Relaxed surfaces of MnTi2O6 (P42/mnm)

Miller indices refer to the conventional cell with roughly a = 4.5 Å, c = 8.8 Å. A slab's termination, or an adsorbate's site, needn't be the most stable one. Unless it was free, the lattice is the bulk crystal's, which may come from another functional.

A (110) slab (12 Mn, 72 O and 24 Ti atoms), relaxed in r2SCAN+U:
108
Lattice="8.8165 0 0 0 12.8203 0 0 0 23.6863" pbc="T T F"
O 1.355 3.193 6.144
O 4.425 3.206 6.148
O 7.452 3.204 6.125
O 1.358 9.614 6.125
O 4.384 9.614 6.148
O 7.454 9.603 6.145
Mn 4.402 0.005 7.247
O 0.005 1.239 7.212
O 2.897 1.226 7.169
O 5.892 1.193 7.177
Ti 5.981 3.208 7.167
O 0.007 5.169 7.209
O 2.9 5.186 7.163
O 5.896 5.221 7.172
Mn 4.408 6.415 7.247
O 2.916 7.603 7.175
O 5.912 7.638 7.169
O 8.805 7.649 7.213
Ti 2.829 9.617 7.169
O 2.915 11.629 7.173
O 5.909 11.598 7.161
O 8.8 11.579 7.211
Ti 3.085 3.207 7.336
Mn 8.809 3.204 7.326
Mn 0 9.614 7.326
Ti 5.725 9.62 7.335
Ti 7.329 0.005 7.529
Ti 1.482 6.412 7.529
Ti 7.334 6.406 7.528
Ti 1.476 12.814 7.529
O 1.425 3.207 8.639
O 7.41 3.206 8.593
O 1.4 9.615 8.593
O 7.383 9.618 8.64
O 4.403 3.208 8.687
O 4.405 9.617 8.687
O 4.406 -0.001 9.333
O 4.405 6.409 9.334
O 1.421 6.407 9.355
O 7.39 6.407 9.354
O 1.419 12.817 9.354
O 7.389 12.818 9.354
Ti 1.479 3.203 10.54
Ti 7.331 9.616 10.538
Ti 5.785 0.001 10.594
Mn 8.813 -0.001 10.594
O 8.812 1.883 10.593
O 2.968 1.957 10.6
O 5.842 1.957 10.585
Mn 4.405 3.205 10.593
Ti 7.331 3.207 10.647
O 2.967 4.451 10.604
O 5.843 4.451 10.586
O 8.813 4.525 10.595
Ti 3.024 6.409 10.594
Ti 5.785 6.412 10.593
Mn 8.813 6.409 10.594
O 8.813 8.293 10.593
O 2.967 8.367 10.585
O 5.841 8.368 10.6
Ti 1.479 9.613 10.649
Mn 4.405 9.616 10.593
O 2.967 10.861 10.586
O 5.841 10.862 10.603
O 8.814 10.934 10.595
Ti 3.025 12.819 10.592
O 1.42 0 11.833
O 7.39 -0.001 11.834
O 1.419 6.409 11.834
O 7.389 6.41 11.834
O 4.404 0 11.853
O 4.405 6.41 11.853
O 4.408 3.205 12.501
O 7.384 3.203 12.55
O 1.425 9.614 12.549
O 4.402 9.615 12.501
O 1.401 3.204 12.594
O 7.409 9.614 12.593
Ti 1.481 0 13.658
Ti 1.476 6.402 13.659
Ti 7.328 6.414 13.659
Ti 7.333 12.816 13.659
Mn 4.407 0.003 13.94
Mn 0 3.201 13.861
Ti 5.725 3.207 13.853
Mn 4.402 6.414 13.941
Ti 3.085 9.615 13.853
Mn 8.81 9.614 13.861
O 2.917 1.192 14.013
O 5.911 1.225 14.021
O 8.805 1.239 13.973
Ti 2.828 3.204 14.02
O 2.915 5.218 14.012
O 5.91 5.187 14.025
O 8.8 5.169 13.979
O 0.005 7.649 13.975
O 2.897 7.635 14.022
O 5.892 7.603 14.012
Ti 5.981 9.617 14.018
O 0.008 11.579 13.977
O 2.901 11.596 14.023
O 5.895 11.628 14.012
O 4.384 3.205 15.04
O 7.454 3.195 15.044
O 1.355 9.605 15.043
O 4.425 9.615 15.04
O 1.358 3.203 15.063
O 7.451 9.613 15.061

A (110) slab with H2O added as an adsorbate (2 H, 12 Mn, 73 O and 24 Ti atoms, net moment 2 μB), relaxed in r2SCAN+U with the first 36 atoms held:
111
Lattice="8.8165 0 0 0 12.8203 0 0 0 23.6863" pbc="T T F"
O 1.355 3.193 6.144
O 4.425 3.206 6.148
O 7.452 3.204 6.125
O 1.358 9.614 6.125
O 4.384 9.614 6.148
O 7.454 9.603 6.145
Mn 4.402 0.005 7.247
O 0.005 1.239 7.212
O 2.897 1.226 7.169
O 5.892 1.193 7.177
Ti 5.981 3.208 7.167
O 0.007 5.169 7.209
O 2.9 5.186 7.163
O 5.896 5.221 7.172
Mn 4.408 6.415 7.247
O 2.916 7.603 7.175
O 5.912 7.638 7.169
O 8.805 7.649 7.213
Ti 2.829 9.617 7.169
O 2.915 11.629 7.173
O 5.909 11.598 7.161
O 8.8 11.579 7.211
Ti 3.085 3.207 7.336
Mn 8.809 3.204 7.326
Mn 0 9.614 7.326
Ti 5.725 9.62 7.335
Ti 7.329 0.005 7.529
Ti 1.482 6.412 7.529
Ti 7.334 6.406 7.528
Ti 1.476 12.814 7.529
O 1.425 3.207 8.639
O 7.41 3.206 8.593
O 1.4 9.615 8.593
O 7.383 9.618 8.64
O 4.403 3.208 8.687
O 4.405 9.617 8.687
O 4.403 6.392 9.331
O 1.422 6.394 9.355
O 7.391 6.392 9.354
O 1.433 12.808 9.369
O 4.372 12.814 9.366
O 7.387 12.809 9.353
Ti 1.476 3.201 10.543
Ti 5.812 12.811 10.504
O 0 1.878 10.582
O 2.969 1.94 10.608
O 5.838 1.943 10.566
Mn 4.405 3.195 10.588
Ti 7.334 3.201 10.644
O 2.967 4.438 10.605
O 5.844 4.438 10.586
O 8.811 4.512 10.6
Ti 3.026 6.405 10.594
Ti 5.786 6.41 10.589
Mn 8.813 6.407 10.595
O 8.815 8.281 10.57
O 2.969 8.357 10.571
O 5.836 8.355 10.577
Ti 1.48 9.594 10.649
Mn 4.405 9.605 10.627
Ti 7.327 9.604 10.568
O 0 10.933 10.611
O 2.971 10.872 10.623
O 5.834 10.875 10.612
Mn 0.013 12.812 10.627
Ti 2.942 12.803 10.624
O 7.377 0.033 11.801
O 1.417 6.405 11.837
O 4.409 6.396 11.85
O 7.392 6.408 11.837
O 1.405 0.009 11.871
O 4.431 0.036 11.909
O 4.408 3.206 12.493
O 7.385 3.178 12.55
O 1.424 9.545 12.527
O 7.371 9.546 12.543
O 4.407 9.553 12.493
O 1.392 3.191 12.592
Ti 7.336 12.809 13.604
Ti 1.472 6.396 13.664
Ti 7.338 6.419 13.665
Mn 4.417 12.817 13.683
Ti 5.72 3.205 13.84
Mn 8.793 9.61 13.84
O 3.019 11.61 13.788
O 8.748 11.552 13.803
Ti 1.491 12.769 13.808
O 2.97 1.171 13.929
Mn 8.814 3.188 13.859
Mn 4.407 6.373 13.937
Ti 2.962 9.56 13.943
O 5.831 11.636 13.907
O 5.849 1.202 13.955
O 8.791 1.213 13.985
Ti 2.832 3.202 14.007
O 8.802 5.142 13.979
O 2.907 5.182 14.007
O 5.924 5.162 14.026
O 0.007 7.63 14.007
O 2.917 7.58 14.029
O 5.886 7.575 14.036
Ti 5.906 9.584 13.959
O 4.383 3.185 15.034
O 7.455 3.157 15.045
O 4.402 9.627 15.035
O 7.407 9.662 15.003
O 1.425 9.766 14.999
O 1.366 3.145 15.058
H 1.443 11.215 15.775
O 1.53 12.22 15.873
H 0.828 12.524 16.458

A (110) slab with H2O added as an adsorbate (2 H, 12 Mn, 73 O and 24 Ti atoms, net moment 2 μB), relaxed in r2SCAN+U with the first 36 atoms held:
111
Lattice="8.8165 0 0 0 12.8203 0 0 0 23.6863" pbc="T T F"
O 1.355 3.193 6.144
O 4.425 3.206 6.148
O 7.452 3.204 6.125
O 1.358 9.614 6.125
O 4.384 9.614 6.148
O 7.454 9.603 6.145
Mn 4.402 0.005 7.247
O 0.005 1.239 7.212
O 2.897 1.226 7.169
O 5.892 1.193 7.177
Ti 5.981 3.208 7.167
O 0.007 5.169 7.209
O 2.9 5.186 7.163
O 5.896 5.221 7.172
Mn 4.408 6.415 7.247
O 2.916 7.603 7.175
O 5.912 7.638 7.169
O 8.805 7.649 7.213
Ti 2.829 9.617 7.169
O 2.915 11.629 7.173
O 5.909 11.598 7.161
O 8.8 11.579 7.211
Ti 3.085 3.207 7.336
Mn 8.809 3.204 7.326
Mn 0 9.614 7.326
Ti 5.725 9.62 7.335
Ti 7.329 0.005 7.529
Ti 1.482 6.412 7.529
Ti 7.334 6.406 7.528
Ti 1.476 12.814 7.529
O 1.425 3.207 8.639
O 7.41 3.206 8.593
O 1.4 9.615 8.593
O 7.383 9.618 8.64
O 4.403 3.208 8.687
O 4.405 9.617 8.687
O 4.404 6.382 9.329
O 1.42 6.388 9.355
O 7.392 6.387 9.355
O 1.439 12.804 9.357
O 4.401 12.807 9.373
O 7.373 12.804 9.356
Ti 1.47 3.196 10.549
O 2.97 1.939 10.595
O 5.841 1.941 10.578
O 8.81 1.874 10.556
Mn 4.407 3.188 10.577
O 2.97 4.431 10.614
O 5.842 4.43 10.599
O 8.809 4.51 10.603
Ti 3.025 6.4 10.589
Ti 5.787 6.409 10.587
Mn 8.814 6.402 10.599
O 0 8.278 10.572
O 2.963 8.35 10.564
O 5.841 8.347 10.573
Ti 1.481 9.594 10.642
Mn 4.403 9.591 10.64
Ti 7.33 9.599 10.566
O 0.001 10.933 10.599
O 2.97 10.864 10.624
O 5.835 10.866 10.63
Ti 3.001 12.798 10.598
Ti 5.809 12.795 10.587
Mn 8.815 12.814 10.579
Ti 7.333 3.198 10.651
O 1.4 0.025 11.814
O 7.407 0.031 11.81
O 1.418 6.401 11.84
O 4.407 6.401 11.841
O 7.392 6.398 11.841
O 4.414 0.036 11.935
O 4.408 3.171 12.506
O 4.402 9.516 12.492
O 1.425 9.555 12.53
O 7.381 9.553 12.541
O 1.387 3.165 12.581
O 7.404 3.156 12.557
Ti 1.476 12.791 13.633
Ti 7.349 12.8 13.623
Ti 1.476 6.391 13.668
Ti 7.34 6.393 13.669
O 2.936 11.584 13.767
O 5.888 11.59 13.787
Mn 4.406 12.754 13.809
O 2.952 1.158 13.948
Ti 2.953 3.178 13.855
Ti 5.833 3.182 13.896
Mn 4.408 6.358 13.919
Ti 5.925 9.557 13.934
Mn 8.809 9.592 13.857
O 8.809 11.565 13.911
O 5.86 1.147 14.008
O 0.006 1.208 14.005
Mn 0.022 3.171 14.008
O 0.001 5.147 14.016
O 2.912 5.153 13.967
O 5.903 5.153 13.972
O 8.815 7.622 13.98
Ti 2.921 9.554 13.966
O 2.932 7.564 14.058
O 5.883 7.565 14.061
O 1.375 3.159 15.016
O 4.4 3.168 15.005
O 7.448 3.153 14.982
O 1.422 9.641 14.989
O 7.397 9.638 15.002
O 4.413 9.771 15.061
H 4.38 11.301 15.709
O 4.316 12.314 15.763
H 5.077 12.639 16.26

A (110) slab with H2O added as an adsorbate (2 H, 12 Mn, 73 O and 24 Ti atoms, net moment 2 μB), relaxed in r2SCAN+U with the first 36 atoms held:
111
Lattice="8.8165 0 0 0 12.8203 0 0 0 23.6863" pbc="T T F"
O 1.355 3.193 6.144
O 4.425 3.206 6.148
O 7.452 3.204 6.125
O 1.358 9.614 6.125
O 4.384 9.614 6.148
O 7.454 9.603 6.145
Mn 4.402 0.005 7.247
O 0.005 1.239 7.212
O 2.897 1.226 7.169
O 5.892 1.193 7.177
Ti 5.981 3.208 7.167
O 0.007 5.169 7.209
O 2.9 5.186 7.163
O 5.896 5.221 7.172
Mn 4.408 6.415 7.247
O 2.916 7.603 7.175
O 5.912 7.638 7.169
O 8.805 7.649 7.213
Ti 2.829 9.617 7.169
O 2.915 11.629 7.173
O 5.909 11.598 7.161
O 8.8 11.579 7.211
Ti 3.085 3.207 7.336
Mn 8.809 3.204 7.326
Mn 0 9.614 7.326
Ti 5.725 9.62 7.335
Ti 7.329 0.005 7.529
Ti 1.482 6.412 7.529
Ti 7.334 6.406 7.528
Ti 1.476 12.814 7.529
O 1.425 3.207 8.639
O 7.41 3.206 8.593
O 1.4 9.615 8.593
O 7.383 9.618 8.64
O 4.403 3.208 8.687
O 4.405 9.617 8.687
O 4.403 6.411 9.33
O 7.377 12.814 9.346
O 1.421 6.409 9.353
O 7.393 6.408 9.351
O 1.434 12.815 9.365
O 4.363 12.818 9.367
Ti 5.787 0.002 10.475
Ti 1.477 3.206 10.543
Ti 7.33 9.618 10.534
Mn 0.025 0 10.644
O 8.81 1.892 10.591
O 2.973 1.955 10.621
O 5.838 1.956 10.58
Mn 4.407 3.207 10.583
Ti 7.335 3.205 10.638
O 2.968 4.452 10.592
O 5.844 4.451 10.568
O 8.812 4.526 10.585
Ti 3.027 6.409 10.593
Ti 5.787 6.411 10.589
Mn 8.814 6.409 10.594
O 8.811 8.293 10.589
O 2.967 8.367 10.581
O 5.839 8.367 10.59
Mn 4.404 9.615 10.593
O 0 10.923 10.608
O 2.968 10.864 10.622
O 5.834 10.864 10.6
Ti 2.891 0 10.698
Ti 1.474 9.607 10.659
O 7.375 -0.001 11.797
O 1.418 6.41 11.835
O 4.41 6.4 11.849
O 7.391 6.406 11.834
O 1.398 0.01 11.854
O 4.433 0.003 11.91
O 4.415 3.241 12.488
O 7.381 3.232 12.543
O 4.408 9.583 12.504
O 1.395 3.233 12.579
O 1.422 9.564 12.568
O 7.379 9.583 12.581
Ti 7.355 12.804 13.595
Mn 4.417 0.003 13.681
Ti 1.48 6.43 13.661
Ti 7.338 6.407 13.662
Ti 5.724 3.204 13.833
Mn 8.814 3.204 13.84
Ti 3.076 9.608 13.85
Mn 8.77 9.625 13.822
O 3.006 1.199 13.866
O 5.858 1.208 13.923
O 8.753 1.252 13.9
Mn 4.409 6.393 13.939
O 3.012 11.62 13.875
O 5.837 11.633 13.935
O 8.784 11.556 13.878
Ti 2.842 3.213 13.988
O 2.904 5.207 14.023
O 5.919 5.177 14.038
O 8.813 5.161 13.994
O 2.927 7.615 13.993
O 5.897 7.593 14.025
O 8.812 7.648 13.984
Ti 5.954 9.604 14.008
Ti 1.486 0.009 14.112
O 1.375 3.108 15.044
O 4.385 3.193 15.026
O 7.459 3.167 15.038
O 4.408 9.614 15.045
O 7.431 9.656 15.048
O 1.42 9.669 15.072
H 1.288 10.246 15.833
O 1.453 0.014 15.92
H 1.363 0.847 16.399

A (110) slab with NH3 added as an adsorbate (3 H, 12 Mn, 1 N, 72 O and 24 Ti atoms), relaxed in r2SCAN+U with the first 36 atoms held:
112
Lattice="8.8165 0 0 0 12.8203 0 0 0 23.6863" pbc="T T F"
O 1.355 3.193 6.144
O 4.425 3.206 6.148
O 7.452 3.204 6.125
O 1.358 9.614 6.125
O 4.384 9.614 6.148
O 7.454 9.603 6.145
Mn 4.402 0.005 7.247
O 0.005 1.239 7.212
O 2.897 1.226 7.169
O 5.892 1.193 7.177
Ti 5.981 3.208 7.167
O 0.007 5.169 7.209
O 2.9 5.186 7.163
O 5.896 5.221 7.172
Mn 4.408 6.415 7.247
O 2.916 7.603 7.175
O 5.912 7.638 7.169
O 8.805 7.649 7.213
Ti 2.829 9.617 7.169
O 2.915 11.629 7.173
O 5.909 11.598 7.161
O 8.8 11.579 7.211
Ti 3.085 3.207 7.336
Mn 8.809 3.204 7.326
Mn 0 9.614 7.326
Ti 5.725 9.62 7.335
Ti 7.329 0.005 7.529
Ti 1.482 6.412 7.529
Ti 7.334 6.406 7.528
Ti 1.476 12.814 7.529
O 1.425 3.207 8.639
O 7.41 3.206 8.593
O 1.4 9.615 8.593
O 7.383 9.618 8.64
O 4.403 3.208 8.687
O 4.405 9.617 8.687
O 4.404 6.409 9.334
O 1.416 12.818 9.344
O 4.437 12.818 9.33
O 1.421 6.408 9.355
O 7.39 6.407 9.354
O 7.383 12.818 9.358
Ti 3.041 0 10.531
Ti 1.477 3.2 10.536
Ti 7.332 9.618 10.535
Mn 8.792 0 10.613
O 8.809 1.892 10.598
O 2.97 1.963 10.591
O 5.842 1.964 10.597
Mn 4.404 3.209 10.589
Ti 7.332 3.207 10.642
O 2.966 4.454 10.6
O 5.842 4.456 10.583
O 8.815 4.528 10.592
Ti 3.024 6.409 10.595
Ti 5.785 6.413 10.592
Mn 8.814 6.41 10.593
O 8.814 8.292 10.587
O 2.966 8.366 10.579
O 5.842 8.365 10.597
Ti 1.477 9.615 10.637
Mn 4.405 9.613 10.588
O 2.968 10.857 10.58
O 5.841 10.857 10.616
O 8.813 10.928 10.601
Ti 5.821 0.002 10.654
O 1.431 0.005 11.799
O 4.387 0.006 11.84
O 1.418 6.412 11.84
O 7.392 6.412 11.837
O 7.401 0.001 11.862
O 4.405 6.413 11.857
O 4.402 3.221 12.5
O 4.397 9.598 12.499
O 1.403 3.22 12.599
O 7.385 3.228 12.552
O 1.43 9.589 12.551
O 7.415 9.588 12.595
Ti 1.474 0.004 13.606
Ti 1.476 6.407 13.663
Ti 7.332 6.415 13.659
Ti 5.723 3.223 13.835
Mn 0.002 9.618 13.849
Ti 3.084 9.622 13.845
Ti 7.314 12.817 13.81
Mn 4.386 0.008 13.881
O 0.018 1.251 13.934
Mn 0.002 3.205 13.857
Mn 4.399 6.42 13.943
O 0.049 11.563 13.918
O 5.855 11.619 13.937
O 2.915 1.198 14.003
O 5.883 1.235 13.977
Ti 2.83 3.204 14.024
O 2.914 5.223 14.024
O 5.907 5.195 14.034
O 8.799 5.173 13.995
O 2.897 7.637 14.035
O 5.896 7.608 14.026
O 0.002 7.652 13.997
Ti 5.977 9.613 14.005
O 2.9 11.595 14.003
O 7.453 3.138 15.038
O 4.391 3.206 15.042
O 1.356 9.624 15.048
O 4.428 9.625 15.041
O 1.359 3.2 15.071
O 7.447 9.679 15.068
N 7.416 12.677 16.03
H 7.631 11.702 16.244
H 8.138 0.456 16.419
H 6.545 0.099 16.492

A (110) slab with NH3 added as an adsorbate (3 H, 12 Mn, 1 N, 72 O and 24 Ti atoms), relaxed in r2SCAN+U with the first 36 atoms held:
112
Lattice="8.8165 0 0 0 12.8203 0 0 0 23.6863" pbc="T T F"
O 1.355 3.193 6.144
O 4.425 3.206 6.148
O 7.452 3.204 6.125
O 1.358 9.614 6.125
O 4.384 9.614 6.148
O 7.454 9.603 6.145
Mn 4.402 0.005 7.247
O 0.005 1.239 7.212
O 2.897 1.226 7.169
O 5.892 1.193 7.177
Ti 5.981 3.208 7.167
O 0.007 5.169 7.209
O 2.9 5.186 7.163
O 5.896 5.221 7.172
Mn 4.408 6.415 7.247
O 2.916 7.603 7.175
O 5.912 7.638 7.169
O 8.805 7.649 7.213
Ti 2.829 9.617 7.169
O 2.915 11.629 7.173
O 5.909 11.598 7.161
O 8.8 11.579 7.211
Ti 3.085 3.207 7.336
Mn 8.809 3.204 7.326
Mn 0 9.614 7.326
Ti 5.725 9.62 7.335
Ti 7.329 0.005 7.529
Ti 1.482 6.412 7.529
Ti 7.334 6.406 7.528
Ti 1.476 12.814 7.529
O 1.425 3.207 8.639
O 7.41 3.206 8.593
O 1.4 9.615 8.593
O 7.383 9.618 8.64
O 4.403 3.208 8.687
O 4.405 9.617 8.687
O 4.375 0.025 9.319
O 7.398 0.016 9.342
O 4.408 6.438 9.332
O 1.423 0.021 9.357
O 1.418 6.429 9.353
O 7.39 6.43 9.353
Ti 5.771 0.005 10.532
O 5.85 4.468 10.55
Ti 7.332 9.636 10.533
Mn 0.01 0.009 10.612
Ti 2.997 0.022 10.634
O 8.798 1.908 10.624
O 2.977 1.981 10.624
O 5.85 1.979 10.594
Ti 1.477 3.222 10.555
Mn 4.416 3.229 10.575
Ti 7.329 3.226 10.591
O 2.973 4.47 10.576
O 8.807 4.539 10.569
Ti 3.025 6.425 10.588
Ti 5.787 6.44 10.599
Mn 8.811 6.423 10.597
O 8.807 8.309 10.616
O 2.965 8.383 10.605
O 5.84 8.385 10.628
Mn 4.397 9.636 10.599
O 0.008 10.941 10.582
O 2.958 10.873 10.581
O 5.834 10.869 10.568
Ti 1.477 9.63 10.663
O 1.418 6.417 11.832
O 4.405 6.406 11.849
O 7.39 6.396 11.839
O 4.426 12.793 11.818
O 7.372 12.77 11.786
O 1.411 0.011 11.86
O 4.447 3.297 12.487
O 4.381 9.675 12.519
O 1.423 3.292 12.576
O 7.37 3.322 12.574
O 1.422 9.645 12.582
O 7.393 9.682 12.599
Ti 7.326 12.781 13.6
O 3.015 1.278 13.734
O 8.707 1.312 13.738
Ti 3.078 3.28 13.739
Ti 7.336 6.396 13.673
Ti 1.476 6.469 13.661
Ti 1.494 0.179 13.764
Mn 8.768 3.214 13.793
Mn 8.782 9.66 13.847
Mn 4.426 0.022 13.865
O 5.914 1.215 13.945
Mn 4.408 6.44 13.936
O 8.804 7.683 13.946
Ti 3.061 9.685 13.88
O 0.027 5.185 14.031
O 2.902 5.228 14.04
O 5.906 7.632 13.991
O 2.92 7.661 13.978
Ti 5.966 9.626 14.026
O 0.026 11.646 14.042
O 5.876 11.629 14.022
Ti 5.945 3.207 14.051
O 5.89 5.232 14.072
O 2.882 11.691 14.085
O 4.379 3.175 15.027
O 1.418 2.925 15.103
O 7.451 3.169 15.061
O 1.406 9.594 15.118
O 4.406 9.638 15.064
O 7.444 9.651 15.075
N 1.406 1.627 15.71
H 1.258 10.229 15.825
H 0.562 1.629 16.282
H 2.214 1.65 16.331

A (110) slab with NH3 added as an adsorbate (3 H, 12 Mn, 1 N, 72 O and 24 Ti atoms), relaxed in r2SCAN+U with the first 36 atoms held:
112
Lattice="8.8165 0 0 0 12.8203 0 0 0 23.6863" pbc="T T F"
O 1.355 3.193 6.144
O 4.425 3.206 6.148
O 7.452 3.204 6.125
O 1.358 9.614 6.125
O 4.384 9.614 6.148
O 7.454 9.603 6.145
Mn 4.402 0.005 7.247
O 0.005 1.239 7.212
O 2.897 1.226 7.169
O 5.892 1.193 7.177
Ti 5.981 3.208 7.167
O 0.007 5.169 7.209
O 2.9 5.186 7.163
O 5.896 5.221 7.172
Mn 4.408 6.415 7.247
O 2.916 7.603 7.175
O 5.912 7.638 7.169
O 8.805 7.649 7.213
Ti 2.829 9.617 7.169
O 2.915 11.629 7.173
O 5.909 11.598 7.161
O 8.8 11.579 7.211
Ti 3.085 3.207 7.336
Mn 8.809 3.204 7.326
Mn 0 9.614 7.326
Ti 5.725 9.62 7.335
Ti 7.329 0.005 7.529
Ti 1.482 6.412 7.529
Ti 7.334 6.406 7.528
Ti 1.476 12.814 7.529
O 1.425 3.207 8.639
O 7.41 3.206 8.593
O 1.4 9.615 8.593
O 7.383 9.618 8.64
O 4.403 3.208 8.687
O 4.405 9.617 8.687
O 4.408 6.415 9.331
O 1.418 6.415 9.355
O 7.39 6.413 9.355
O 1.434 12.815 9.355
O 4.409 12.816 9.368
O 7.371 12.815 9.357
Ti 7.333 9.614 10.536
Ti 3.009 0.011 10.591
Ti 5.8 0.008 10.6
Mn 8.812 0.001 10.573
O 2.975 1.942 10.612
O 5.84 1.944 10.607
O 8.807 1.875 10.582
Ti 1.481 3.21 10.572
Mn 4.407 3.21 10.639
Ti 7.327 3.212 10.646
O 2.971 4.459 10.593
O 5.844 4.456 10.585
O 8.809 4.53 10.588
Ti 3.024 6.401 10.586
Ti 5.785 6.408 10.593
Mn 8.812 6.407 10.595
O 8.812 8.299 10.596
O 2.966 8.373 10.578
O 5.843 8.373 10.599
Ti 1.48 9.611 10.639
Mn 4.405 9.617 10.589
O 2.968 10.867 10.59
O 5.841 10.868 10.61
O 8.815 10.935 10.581
O 1.42 6.413 11.836
O 4.401 6.425 11.849
O 7.39 6.412 11.839
O 1.408 12.81 11.809
O 7.405 12.807 11.814
O 4.4 12.793 11.933
O 1.429 3.218 12.544
O 4.407 3.241 12.498
O 7.385 3.218 12.533
O 4.402 9.602 12.498
O 1.427 9.618 12.552
O 7.414 9.621 12.595
Ti 1.465 0.015 13.617
Ti 7.346 0.005 13.623
Ti 1.471 6.399 13.66
Ti 7.33 6.402 13.664
Ti 3.086 9.609 13.838
Mn 4.408 0.005 13.851
O 2.941 1.184 13.89
O 5.871 1.187 13.883
O 8.814 1.228 13.94
Mn 0.004 3.206 13.866
Ti 2.904 3.233 13.95
Mn 4.401 6.441 13.928
Mn 8.815 9.611 13.859
Ti 5.882 3.232 13.973
O 2.928 5.235 14.024
O 5.879 5.228 14.017
O 8.813 5.183 13.984
O 5.9 7.626 14.019
O 0.006 7.662 13.98
O 2.892 7.653 14.034
Ti 5.983 9.607 14.012
O 0.013 11.58 13.962
O 2.918 11.612 13.972
O 5.881 11.632 13.959
O 1.413 3.172 15.007
O 7.392 3.169 14.997
O 1.361 9.646 15.044
O 4.424 9.659 15.043
O 4.399 3.119 15.06
O 7.446 9.643 15.066
N 4.407 0.199 15.859
H 4.411 1.212 16.015
H 3.58 12.596 16.264
H 5.225 12.583 16.27

A (110) slab (12 Mn, 72 O and 24 Ti atoms), relaxed in r2SCAN+U with the first 36 atoms held:
108
Lattice="8.8165 0 0 0 12.8203 0 0 0 23.6863" pbc="T T F"
O 1.355 3.193 6.144
O 4.425 3.206 6.148
O 7.452 3.204 6.125
O 1.358 9.614 6.125
O 4.384 9.614 6.148
O 7.454 9.603 6.145
Mn 4.402 0.005 7.247
O 0.005 1.239 7.212
O 2.897 1.226 7.169
O 5.892 1.193 7.177
Ti 5.981 3.208 7.167
O 0.007 5.169 7.209
O 2.9 5.186 7.163
O 5.896 5.221 7.172
Mn 4.408 6.415 7.247
O 2.916 7.603 7.175
O 5.912 7.638 7.169
O 8.805 7.649 7.213
Ti 2.829 9.617 7.169
O 2.915 11.629 7.173
O 5.909 11.598 7.161
O 8.8 11.579 7.211
Ti 3.085 3.207 7.336
Mn 8.809 3.204 7.326
Mn 0 9.614 7.326
Ti 5.725 9.62 7.335
Ti 7.329 0.005 7.529
Ti 1.482 6.412 7.529
Ti 7.334 6.406 7.528
Ti 1.476 12.814 7.529
O 1.425 3.207 8.639
O 7.41 3.206 8.593
O 1.4 9.615 8.593
O 7.383 9.618 8.64
O 4.403 3.208 8.687
O 4.405 9.617 8.687
O 4.408 6.415 9.33
O 1.419 6.415 9.353
O 7.388 6.413 9.353
O 1.426 12.814 9.364
O 4.409 12.813 9.369
O 7.38 12.815 9.366
Ti 7.333 9.611 10.544
Ti 2.98 0.012 10.558
Ti 5.83 0.009 10.566
Mn 8.812 0.004 10.61
O 2.976 1.931 10.603
O 5.84 1.934 10.598
O 8.807 1.87 10.587
Ti 1.482 3.213 10.584
Mn 4.407 3.205 10.638
O 2.974 4.455 10.595
O 5.841 4.453 10.587
O 8.809 4.529 10.586
Ti 3.024 6.401 10.586
Ti 5.785 6.407 10.594
Mn 8.812 6.407 10.593
O 8.812 8.301 10.592
O 2.968 8.376 10.577
O 5.842 8.376 10.598
Ti 1.479 9.608 10.647
Mn 4.404 9.619 10.591
O 2.97 10.876 10.59
O 5.839 10.877 10.609
O 8.814 10.941 10.592
Ti 7.328 3.215 10.656
O 1.418 6.414 11.829
O 4.401 6.426 11.845
O 7.391 6.412 11.832
O 1.418 12.818 11.836
O 7.396 12.814 11.843
O 4.401 12.802 11.933
O 1.43 3.204 12.535
O 4.408 3.215 12.492
O 7.383 3.207 12.526
O 1.426 9.615 12.544
O 4.402 9.603 12.493
O 7.413 9.619 12.588
Ti 1.476 0.015 13.658
Ti 7.339 0.001 13.665
Ti 1.469 6.396 13.657
Ti 7.33 6.399 13.661
Mn 4.409 12.812 13.717
Ti 3.089 9.601 13.845
O 2.985 1.168 13.945
O 5.83 1.17 13.933
O 8.812 1.221 13.948
Mn 0.003 3.2 13.867
Mn 4.401 6.436 13.928
Mn 8.814 9.606 13.856
O 5.85 11.625 13.949
Ti 2.913 3.229 13.961
Ti 5.871 3.227 13.982
O 2.922 5.234 14
O 5.883 5.226 13.993
O 8.812 5.178 13.975
O 2.889 7.646 14.023
O 5.901 7.62 14.007
O 0.004 7.663 13.97
Ti 5.98 9.599 14.013
O 0.017 11.581 13.965
O 2.949 11.608 13.957
O 1.408 3.165 14.999
O 4.397 3.203 15.044
O 7.396 3.163 14.989
O 1.36 9.635 15.036
O 4.425 9.621 15.035
O 7.448 9.645 15.055
